Relaxed surfaces of CsC6 (P6/mmm)

Miller indices refer to the conventional cell with roughly a = 4.3 Å, c = 6.0 Å. A slab's termination, or an adsorbate's site, needn't be the most stable one. Unless it was free, the lattice is the bulk crystal's, which may come from another functional.

A (0001) slab (36 C and 6 Cs atoms), relaxed in r2SCAN:
42
Lattice="4.3014 0 0 0 7.4503 0 0 0 34.2127" pbc="T T F"
Cs 0 0 8.197
C 1.435 0 11.142
C 2.867 0 11.142
C 0.716 1.245 11.143
C 3.585 1.245 11.143
C 1.434 2.486 11.117
C 2.868 2.486 11.117
C 0.718 3.725 11.115
C 3.583 3.725 11.115
C 1.434 4.964 11.117
C 2.868 4.964 11.117
C 0.716 6.206 11.143
C 3.585 6.206 11.143
Cs 0 0 14.137
Cs 2.151 3.725 14.117
C 1.433 0 17.111
C 2.869 0 17.111
C 0.717 1.241 17.11
C 3.584 1.241 17.11
C 1.434 2.484 17.103
C 2.868 2.484 17.103
C 0.718 3.725 17.102
C 3.584 3.725 17.102
C 1.434 4.966 17.103
C 2.868 4.966 17.103
C 0.717 6.209 17.11
C 3.584 6.209 17.11
Cs 0 0 20.096
Cs 2.151 3.725 20.076
C 1.432 0 23.098
C 2.869 0 23.098
C 0.717 1.239 23.096
C 3.584 1.239 23.096
C 1.434 2.481 23.069
C 2.867 2.481 23.069
C 0.716 3.725 23.071
C 3.585 3.725 23.071
C 1.434 4.97 23.069
C 2.867 4.97 23.069
C 0.717 6.212 23.096
C 3.584 6.212 23.096
Cs 2.151 3.725 26.015

A (21-32) slab (54 C and 9 Cs atoms), relaxed in r2SCAN with the first 21 atoms held:
63
Lattice="7.3373 0 0 -2.294 10.202 0 0 0 27.4083" pbc="T T F"
C 7.031 0.453 12.007
C 3.056 7.255 12.008
Cs 3.782 0.851 12.432
C 0.955 2.551 12.432
C 4.316 9.352 12.431
C 0.534 1.248 12.856
C 2.215 4.648 12.856
C 1.795 3.344 13.28
C 3.476 6.745 13.28
C 3.056 5.442 13.704
Cs 0.228 7.142 13.704
C 4.737 8.842 13.705
C 0.955 0.738 14.128
C 4.317 7.539 14.129
C 2.215 2.834 14.552
C -1.76 9.635 14.553
C 1.795 1.531 14.976
Cs 6.304 3.231 14.977
C 3.476 4.931 14.977
C 3.056 3.628 15.401
C 4.737 7.029 15.401
Cs 1.647 1.938 8.111
Cs -1.524 8.446 8.319
Cs 3.432 5.212 8.385
C 4.724 2.208 8.941
C 1.298 9.857 9.012
C 6.226 4.371 9.109
C 4.646 0.789 9.215
C 0.344 6.478 9.381
C 5.92 2.994 9.476
C 1.794 8.699 9.739
C -0.001 5.093 9.762
C 5.648 0.226 10.071
C 1.348 7.216 10.072
C 2.998 9.115 10.429
C 6.751 2.384 10.499
C 6.55 1.006 10.806
C 0.703 4.48 10.872
C 2.064 6.564 11.204
C 0.376 3.132 11.25
C 1.692 5.224 11.616
C 3.506 8.539 11.6
C 4.287 5.745 15.809
C -1.237 9.06 15.793
C 2.373 0.949 16.158
C -1.609 7.719 16.205
C -0.247 9.803 16.536
C 3.536 3.075 16.602
C 3.335 1.697 16.91
C 4.794 5.168 16.979
C 4.439 3.856 17.337
C -0.892 7.068 17.336
C 0.457 9.19 17.646
C 5.998 5.584 17.669
C 4.167 1.087 17.932
C 0.111 7.805 18.027
C 5.44 3.293 18.193
C 1.567 9.912 18.299
C -0.843 4.427 18.396
C 5.362 1.873 18.467
Cs 4.36 9.072 19.023
Cs 1.979 5.837 19.089
Cs 1.102 2.144 19.297

A (10-11) slab (48 C and 8 Cs atoms), relaxed in r2SCAN with the first 24 atoms held:
56
Lattice="4.3014 0 0 0 14.03 0 0 0 29.0061" pbc="T T F"
C 0.717 6.896 12.398
C 3.585 6.896 12.398
C 1.434 13.911 12.398
C 2.867 13.911 12.398
Cs 2.151 3.059 12.925
Cs 0 10.074 12.925
C 1.434 6.236 13.451
C 2.867 6.236 13.451
C 0.717 13.251 13.451
C 3.585 13.251 13.451
C 0.717 5.577 14.503
C 3.584 5.577 14.503
C 1.433 12.592 14.503
C 2.868 12.592 14.503
C 1.434 4.918 15.555
C 2.867 4.918 15.555
C 0.717 11.933 15.555
C 3.585 11.933 15.555
Cs 0 1.081 16.081
Cs 2.151 8.096 16.081
C 0.717 4.258 16.608
C 3.585 4.258 16.608
C 1.434 11.273 16.608
C 2.867 11.273 16.608
Cs 0 5.994 8.385
C 1.494 3.187 8.814
C 2.808 3.187 8.814
Cs 2.151 12.347 9.051
C 0.71 2.254 9.558
C 3.591 2.254 9.558
C 1.489 9.407 9.756
C 2.813 9.407 9.756
C 1.435 1.357 10.409
C 2.866 1.357 10.409
C 0.712 8.431 10.451
C 3.59 8.431 10.451
C 0.713 0.573 11.376
C 3.589 0.573 11.376
C 1.435 7.604 11.38
C 2.866 7.604 11.38
C 1.438 3.566 17.63
C 2.863 3.566 17.63
C 0.716 10.565 17.626
C 3.586 10.565 17.626
C 0.716 2.782 18.597
C 3.586 2.782 18.597
C 1.439 9.738 18.555
C 2.862 9.738 18.555
C 0.662 8.763 19.251
C 3.639 8.763 19.251
C 1.44 1.885 19.449
C 2.861 1.885 19.449
Cs 0 5.823 19.955
C 0.657 0.953 20.192
C 3.644 0.953 20.192
Cs 2.151 12.175 20.621

A (11-21) slab (36 C and 6 Cs atoms), relaxed in r2SCAN with the first 14 atoms held:
42
Lattice="7.4503 0 0 3.7251 6.3213 0 0 0 27.1667" pbc="T T F"
C 1.241 1.088 12.235
C 3.725 1.087 12.236
C 6.209 1.088 12.235
Cs 7.45 4.126 12.572
C 2.484 0.843 12.909
C 4.966 0.843 12.909
C 7.45 0.844 12.909
C 2.484 0.356 14.257
C 4.966 0.356 14.257
C 7.45 0.355 14.258
Cs 3.725 3.394 14.595
C 1.241 0.112 14.932
C 3.725 0.112 14.931
C 6.209 0.112 14.932
Cs 7.45 4.324 5.996
Cs 3.725 5.712 8.127
C 3.725 2.767 8.232
C 6.205 2.936 8.33
C 8.695 2.936 8.33
C 2.486 2.507 8.921
C 4.965 2.507 8.921
C 7.45 2.618 8.984
C 2.485 1.907 10.251
C 4.966 1.907 10.251
C 7.45 1.92 10.264
C 1.244 1.618 10.903
C 3.725 1.626 10.906
C 6.206 1.618 10.903
C 4.969 5.902 16.264
C 7.45 5.895 16.261
C 9.931 5.902 16.264
C 3.725 5.601 16.903
C 6.21 5.613 16.915
C 8.691 5.613 16.915
C 3.725 4.903 18.182
C 6.211 5.013 18.246
C 8.69 5.013 18.246
C 4.97 4.585 18.837
C 9.93 4.585 18.837
C 7.45 4.753 18.935
Cs 7.45 1.808 19.04
Cs 3.725 3.197 21.17

A (10-13) slab (36 C and 6 Cs atoms), relaxed in r2SCAN with the first 17 atoms held:
42
Lattice="4.3014 0 0 2.1507 12.658 0 0 0 26.5842" pbc="T T F"
C 0.717 0.3 11.397
C 3.585 0.3 11.397
Cs 2.151 6.08 11.689
C 3.585 11.861 11.98
C 5.018 11.861 11.98
C 2.868 10.765 12.563
C 5.735 10.765 12.563
C 3.585 9.669 13.146
C 5.018 9.669 13.146
Cs 4.301 2.791 13.438
C 2.867 8.572 13.73
C 5.736 8.572 13.73
C 3.584 7.476 14.313
C 5.019 7.476 14.313
C 1.434 6.38 14.896
C 2.867 6.38 14.896
Cs 4.301 12.161 15.187
Cs 4.079 5.38 6.007
C 1.472 5.761 8.496
Cs 5.089 8.628 8.649
C 2.83 5.856 8.665
C 3.582 4.712 9.127
C 5.025 4.684 9.085
C 2.867 3.572 9.636
C 1.436 3.579 9.658
C 0.715 2.478 10.233
C 3.587 2.469 10.212
C 1.436 1.39 10.813
C 2.866 1.389 10.807
C 3.588 5.306 15.5
C 5.014 5.306 15.5
C 1.436 4.225 16.096
C 2.866 4.225 16.096
C 0.713 3.146 16.689
C 3.588 3.146 16.689
C 1.432 2.046 17.266
C 2.869 2.046 17.266
C 0.716 0.937 17.809
C 3.585 0.937 17.809
C 3.63 12.476 18.282
C 4.972 12.476 18.281
Cs 2.15 10.276 19.711

A (31-41) slab (66 C and 11 Cs atoms), relaxed in r2SCAN with the first 28 atoms held:
77
Lattice="7.3373 0 0 -1.4885 12.7528 0 0 0 27.4072" pbc="T T F"
C 0.727 3.162 11.753
C 5.122 7.414 11.752
C 2.828 0.022 12.092
C 4.282 8.525 12.091
Cs 6.076 0.578 12.262
C 1.987 1.134 12.431
C 6.383 5.385 12.432
C 5.543 6.495 12.771
C 2.6 10.747 12.77
C 0.307 3.355 13.11
C 1.76 11.857 13.109
Cs 3.555 3.911 13.28
C 6.803 4.467 13.449
C 3.861 8.717 13.45
C 1.567 1.327 13.788
C 3.021 9.828 13.789
C 0.727 2.437 14.127
C 5.122 6.688 14.128
Cs 1.033 7.244 14.297
C 4.281 7.8 14.467
C 1.339 12.05 14.468
C 1.988 0.408 14.807
C 6.383 4.66 14.806
C 5.543 5.77 15.145
C 2.601 10.021 15.146
Cs 5.849 10.577 15.315
C 0.306 2.63 15.486
C 1.76 11.132 15.485
Cs 7.189 0.599 7.602
Cs 4.417 3.24 7.641
C 0.235 4.8 8.503
Cs 0.308 10.27 8.585
C 4.251 0.34 8.743
C -0.49 5.789 8.797
C 4.369 10.786 8.902
C 1.79 2.829 9.019
Cs 2.679 6.871 9.214
C 3.331 11.756 9.275
C 0.843 3.824 9.372
C 5.4 8.429 9.434
C 3.253 0.779 9.749
C 4.564 9.588 9.771
C 2.235 1.927 10.018
C 6.372 6.179 10.072
C 5.619 7.389 10.384
C 2.679 11.523 10.516
C 0.32 4.081 10.731
C 1.81 12.583 10.812
C -0.538 5.208 11.063
C 3.95 9.517 11.099
C 1.64 2.063 11.386
C 3.044 10.55 11.449
C 6.779 3.71 15.819
C 3.801 7.992 15.849
C 1.564 0.622 16.127
C 2.929 9.102 16.207
C 0.689 1.676 16.484
C 5.062 5.914 16.503
C 4.174 7.029 16.841
C 1.3 11.343 16.761
C 0.472 12.43 17.064
C 6.321 3.774 17.19
C 5.457 4.911 17.476
C 2.347 9.251 17.583
C 0.216 1.703 17.853
C 1.417 10.459 17.875
C 6.662 2.803 18.19
C 3.572 7.236 18.175
C -0.002 12.323 18.397
C 2.673 8.273 18.546
C 4.855 5.219 18.714
C 0.62 0.638 18.851
C 4.082 6.166 18.97
C 0.595 11.012 18.958
Cs 4.823 0.113 19.193
Cs -0.156 8.264 19.918
Cs 1.005 3.116 20.587

A (10-11) slab (24 C and 4 Cs atoms), relaxed in r2SCAN with the first 10 atoms held:
28
Lattice="4.3014 0 0 2.1507 7.015 0 0 0 27.9543" pbc="T T F"
Cs 2.151 3.059 11.873
C 2.867 6.236 12.4
C 5.736 6.236 12.4
C 3.584 5.577 13.451
C 5.019 5.577 13.451
C 2.867 4.918 14.503
C 5.736 4.918 14.503
Cs 4.301 1.081 15.03
C 3.585 4.258 15.556
C 5.018 4.258 15.556
Cs 4.301 5.385 8.07
C 3.642 2.427 8.774
C 4.961 2.427 8.774
C 1.44 1.412 9.406
C 2.861 1.412 9.406
C 0.716 0.568 10.322
C 3.586 0.568 10.322
C 3.587 6.869 11.34
C 5.016 6.869 11.34
C 1.437 3.575 16.583
C 2.864 3.575 16.583
C 3.586 2.819 17.57
C 5.017 2.819 17.57
C 1.44 1.982 18.483
C 2.861 1.982 18.483
C 0.658 1.107 19.3
C 3.644 1.107 19.3
Cs 4.301 5.298 19.714

A (10-10) slab (48 C and 8 Cs atoms), relaxed in r2SCAN with the first 22 atoms held:
56
Lattice="4.3014 0 0 0 11.8884 0 0 0 31.2806" pbc="T T F"
C 1.434 2.972 13.156
C 2.867 2.972 13.156
C 1.434 8.916 13.156
C 2.867 8.916 13.156
C 0.717 2.972 14.399
C 3.585 2.972 14.399
C 0.717 8.916 14.399
C 3.585 8.916 14.399
Cs 0 0 15.64
C 1.433 2.972 15.64
C 2.868 2.972 15.64
Cs 0 5.944 15.64
C 1.433 8.916 15.64
C 2.868 8.916 15.64
C 0.717 2.972 16.881
C 3.585 2.972 16.881
C 0.717 8.916 16.881
C 3.585 8.916 16.881
C 1.434 2.972 18.124
C 2.867 2.972 18.124
C 1.434 8.916 18.124
C 2.867 8.916 18.124
Cs 0 11.359 7.262
C 1.491 2.221 8.35
C 2.81 2.221 8.35
Cs 2.151 5.965 9.093
C 0.71 2.65 9.472
C 3.591 2.65 9.472
C 0.666 8.965 9.481
C 3.636 8.965 9.481
C 1.436 2.918 10.688
C 2.866 2.918 10.688
C 1.436 8.787 10.678
C 2.865 8.787 10.678
Cs 2.151 11.772 10.915
C 0.715 2.979 11.927
C 3.587 2.979 11.927
C 0.716 8.832 11.92
C 3.585 8.832 11.92
C 0.716 2.888 19.361
C 3.585 2.888 19.361
C 0.715 8.924 19.353
C 3.587 8.924 19.353
Cs 2.151 5.827 20.365
C 1.436 2.842 20.603
C 2.865 2.842 20.603
C 1.436 8.863 20.593
C 2.866 8.863 20.593
C 0.666 3.021 21.8
C 3.636 3.021 21.8
C 0.71 8.594 21.809
C 3.591 8.594 21.809
Cs 2.151 0.021 22.187
C 1.491 8.165 22.93
C 2.81 8.165 22.93
Cs 0 5.415 24.019

A (10-10) slab (72 C and 12 Cs atoms), relaxed in r2SCAN with the first 22 atoms held:
84
Lattice="4.3014 0 0 0 11.8884 0 0 0 38.7308" pbc="T T F"
C 0.717 2.972 16.881
C 3.585 2.972 16.881
C 0.717 8.916 16.881
C 3.585 8.916 16.881
C 1.434 2.972 18.124
C 2.867 2.972 18.124
C 1.434 8.916 18.124
C 2.867 8.916 18.124
Cs 2.151 0 19.365
C 0.717 2.972 19.365
C 3.584 2.972 19.365
Cs 2.151 5.944 19.365
C 0.717 8.916 19.365
C 3.584 8.916 19.365
C 1.434 2.972 20.607
C 2.867 2.972 20.607
C 1.434 8.916 20.607
C 2.867 8.916 20.607
C 0.717 2.972 21.849
C 3.585 2.972 21.849
C 0.717 8.916 21.849
C 3.585 8.916 21.849
Cs 0 10.973 7.266
C 1.491 1.822 8.416
C 2.81 1.822 8.416
Cs 2.151 5.672 9.101
C 0.709 2.326 9.512
C 3.592 2.326 9.512
C 0.665 8.609 9.494
C 3.636 8.609 9.494
C 1.435 2.677 10.704
C 2.867 2.677 10.704
C 1.437 8.485 10.701
C 2.864 8.485 10.701
Cs 2.151 11.499 10.965
C 0.714 2.833 11.937
C 3.588 2.833 11.937
C 0.716 8.567 11.939
C 3.585 8.567 11.939
C 1.435 2.901 13.168
C 2.866 2.901 13.168
C 1.435 8.717 13.174
C 2.866 8.717 13.174
C 0.715 2.935 14.404
C 3.587 2.935 14.404
C 0.715 8.85 14.401
C 3.587 8.85 14.401
Cs 0 5.916 15.236
Cs 0 11.864 15.426
C 1.435 2.956 15.643
C 2.866 2.956 15.643
C 1.437 8.899 15.642
C 2.864 8.899 15.642
C 1.437 2.955 23.089
C 2.864 2.955 23.089
C 1.435 8.9 23.088
C 2.866 8.9 23.088
Cs 0 5.92 23.305
Cs 0 11.861 23.495
C 0.715 2.906 24.33
C 3.587 2.906 24.33
C 0.715 8.879 24.327
C 3.587 8.879 24.327
C 1.435 2.773 25.557
C 2.866 2.773 25.557
C 1.435 8.846 25.563
C 2.866 8.846 25.563
C 0.716 2.622 26.792
C 3.585 2.622 26.792
C 0.714 8.778 26.794
C 3.588 8.778 26.794
Cs 2.151 5.555 27.766
C 1.437 2.54 28.03
C 2.864 2.54 28.03
C 1.435 8.622 28.026
C 2.867 8.622 28.026
C 0.665 2.664 29.237
C 3.636 2.664 29.237
C 0.709 8.271 29.219
C 3.592 8.271 29.219
Cs 2.151 11.616 29.63
C 1.491 7.766 30.315
C 2.81 7.766 30.315
Cs 0 5.028 31.465

A (31-41) slab (66 C and 11 Cs atoms), relaxed in r2SCAN with the first 29 atoms held:
77
Lattice="7.3373 0 0 -1.4885 12.7528 0 0 0 27.5778" pbc="T T F"
Cs 3.555 3.911 11.753
C 6.803 4.467 11.923
C 3.861 8.717 11.923
C 1.567 1.327 12.262
C 3.021 9.828 12.262
C 0.727 2.437 12.601
C 5.122 6.688 12.601
Cs 1.033 7.244 12.771
C 4.281 7.8 12.941
C 1.339 12.05 12.941
C 1.988 0.408 13.28
C 6.383 4.66 13.28
C 5.543 5.77 13.619
C 2.601 10.021 13.619
Cs 5.849 10.577 13.789
C 0.306 2.63 13.959
C 1.76 11.132 13.959
C 6.803 3.741 14.298
C 3.861 7.992 14.297
C 1.568 0.601 14.637
C 3.021 9.103 14.637
Cs 4.816 1.157 14.807
C 0.726 1.712 14.977
C 5.122 5.963 14.977
C 4.282 7.073 15.316
C 1.339 11.325 15.315
C 6.383 3.933 15.655
C 0.499 12.436 15.655
Cs 2.294 4.489 15.825
Cs 6.251 1.873 7.938
Cs 2.62 6.842 8.097
C 3.219 1.101 8.488
Cs -0.872 10.795 8.496
C 2.348 1.966 8.738
C -0.628 6.416 8.756
C 5.845 7.314 9.03
C 3.092 11.749 8.97
C 0.649 4.277 9.273
C 2.175 12.737 9.299
C -0.239 5.31 9.599
C 4.009 9.525 9.569
C 3.249 10.682 9.924
C 1.657 2.15 9.961
C 0.833 3.272 10.257
C 5.2 7.496 10.278
C 2.969 0.1 10.605
C 4.315 8.59 10.568
C 2.047 1.153 10.922
C 6.454 5.43 10.915
C 5.583 6.518 11.249
C 2.682 10.797 11.261
C 0.309 3.37 11.593
C 1.827 11.889 11.599
C 5.539 5.031 15.984
C 2.533 9.264 15.979
C 0.265 1.882 16.329
C 1.678 10.356 16.317
C 6.732 2.97 16.663
C 3.802 7.247 16.655
C 2.88 8.301 16.973
C 0.046 12.563 17.01
C 0.649 0.904 17.3
C 5.016 5.128 17.32
C 4.192 6.25 17.617
C 1.111 10.471 17.654
C 6.088 3.09 17.979
C 0.352 11.628 18.009
C 5.199 4.124 18.305
C 2.185 8.416 18.279
C 0.003 1.086 18.548
C 1.268 9.404 18.608
C 6.477 1.984 18.821
C 3.5 6.434 18.84
C 2.63 7.3 19.09
Cs 5.232 10.358 19.082
Cs 3.229 1.559 19.481
Cs -0.402 6.527 19.64
